Relaxed structures: P4/nmm BaHI(001) on P63/mmc BaNiO3(11-20)

2 cells of BaHI(001) on 1 of BaNiO3(11-20), with [100] along [0001]; the film is strained by +3.1% and +1.0% in the plane and −2.0% along its normal. The learned potential PET-MAD placed the film on the substrate, for up to three pairs of terminations. DFT then relaxed up to 6 Å on each side of the interface, with the rest of the substrate held and the rest of the film rigid, and the same atoms of each slab alone.

The interface (28 Ba, 12 H, 12 I, 16 Ni and 48 O atoms), relaxed in r2SCAN+rVV10:
116
Lattice="4.7635 0 0 0 9.7264 0 0 0 57.6" pbc="T T F"
O 3.559 0.714 6.719
O 1.175 9.013 6.719
Ni 2.368 0.001 7.894
Ni 4.75 0.001 7.895
O 1.179 1.463 7.934
O 3.559 8.264 7.933
Ba 3.561 2.979 7.964
Ba 1.193 6.75 7.959
O 3.561 0.742 9.192
O 1.179 8.983 9.194
O 1.192 4.148 9.293
O 3.573 5.578 9.295
O 3.572 3.42 10.588
Ni 0.001 4.863 10.568
Ni 2.382 4.864 10.569
O 1.192 6.306 10.59
Ba 1.184 1.584 10.709
Ba 3.575 8.141 10.709
O 1.192 4.156 11.821
O 3.574 5.57 11.822
O 3.573 0.721 12.249
O 1.191 9.005 12.249
Ni 0 0 13.498
Ni 2.382 0 13.498
O 1.191 1.442 13.498
Ba 3.573 3.242 13.498
Ba 1.191 6.484 13.498
O 3.573 8.284 13.498
O 3.573 0.721 14.746
O 1.191 9.005 14.746
O 1.191 4.142 15.056
O 3.573 5.584 15.056
Ba 1.191 1.621 16.305
O 3.573 3.421 16.305
Ni 0 4.863 16.305
Ni 2.382 4.863 16.305
O 1.191 6.305 16.305
Ba 3.573 8.105 16.305
O 1.191 4.142 17.554
O 3.573 5.584 17.554
O 3.573 0.721 17.864
O 1.191 9.005 17.864
Ni 0 0 19.113
Ni 2.382 0 19.113
O 1.191 1.442 19.113
Ba 3.573 3.242 19.113
Ba 1.191 6.484 19.113
O 3.573 8.284 19.113
O 3.573 0.721 20.362
O 1.191 9.005 20.362
O 1.191 4.142 20.672
O 3.573 5.584 20.672
Ba 1.191 1.621 21.921
O 3.573 3.421 21.921
Ni 0 4.863 21.921
Ni 2.382 4.863 21.921
O 1.191 6.305 21.921
Ba 3.573 8.105 21.921
O 1.191 4.142 23.17
O 3.573 5.584 23.17
O 3.588 0.711 23.548
O 1.202 9.018 23.548
Ba 3.599 3.268 24.73
Ba 1.155 6.458 24.73
Ni 0.013 0.001 24.798
Ni 2.395 0.001 24.793
O 1.204 1.437 24.78
O 3.586 8.291 24.778
O 3.584 0.709 26.058
O 1.206 9.019 26.057
O 1.153 4.13 26.241
O 3.571 5.6 26.24
Ba 1.293 1.827 27.477
O 3.552 3.423 27.463
Ni 2.362 4.865 27.498
Ni 4.744 4.864 27.528
O 1.172 6.308 27.468
Ba 3.46 7.901 27.471
O 1.204 4.176 28.726
O 3.52 5.552 28.727
I 4.487 2.017 30.555
I 0.158 7.725 30.587
Ba 2.333 4.878 31.166
Ba 2.325 0.019 32.25
H 4.709 4.877 32.797
H 2.275 2.553 33.08
H 2.378 7.217 33.09
H 4.707 0.024 33.349
Ba 4.686 2.574 34.388
Ba 4.729 7.193 34.388
I 2.326 0.021 35.714
I 2.326 4.884 35.714
I 4.708 2.452 38.143
I 4.708 7.316 38.143
Ba 2.326 0.021 39.404
Ba 2.326 4.884 39.404
H 4.707 0.02 40.699
H 2.325 2.452 40.705
H 4.707 4.884 40.699
H 2.325 7.315 40.705
Ba 4.708 2.452 42
Ba 4.708 7.315 42
I 2.326 0.021 43.262
I 2.326 4.884 43.262
I 4.708 2.452 45.691
I 4.708 7.316 45.691
Ba 2.319 0.022 46.925
Ba 2.319 4.885 46.925
H 4.705 0.02 48.206
H 2.318 2.448 48.21
H 4.705 4.883 48.206
H 2.318 7.311 48.21
Ba 4.706 2.452 49.467
Ba 4.706 7.315 49.467
I 2.324 0.02 50.831
I 2.324 4.883 50.831

The strained slab of P4/nmm BaHI(001) alone (12 Ba, 12 H and 12 I atoms), relaxed in r2SCAN+rVV10:
36
Lattice="4.7635 0 0 0 9.7264 0 0 0 33.6" pbc="T T F"
I 4.702 2.458 6.675
I 4.702 7.322 6.676
Ba 2.321 0.028 8.01
Ba 2.321 4.891 8.009
H 4.703 0.027 9.275
H 2.321 2.458 9.28
H 4.703 4.89 9.274
H 2.322 7.322 9.28
Ba 4.704 2.459 10.546
Ba 4.704 7.323 10.544
I 2.323 0.027 11.805
I 2.323 4.89 11.805
I 4.705 2.459 14.235
I 4.705 7.322 14.235
Ba 2.324 0.027 15.495
Ba 2.324 4.89 15.495
H 4.705 0.027 16.791
H 2.323 2.458 16.797
H 4.705 4.89 16.791
H 2.323 7.321 16.797
Ba 4.705 2.459 18.092
Ba 4.705 7.322 18.092
I 2.323 0.027 19.353
I 2.323 4.89 19.353
I 4.705 2.459 21.783
I 4.705 7.322 21.783
Ba 2.317 0.028 23.017
Ba 2.317 4.891 23.017
H 4.703 0.026 24.298
H 2.315 2.454 24.302
H 4.703 4.889 24.298
H 2.315 7.318 24.302
Ba 4.704 2.458 25.558
Ba 4.704 7.322 25.558
I 2.321 0.026 26.923
I 2.321 4.889 26.923
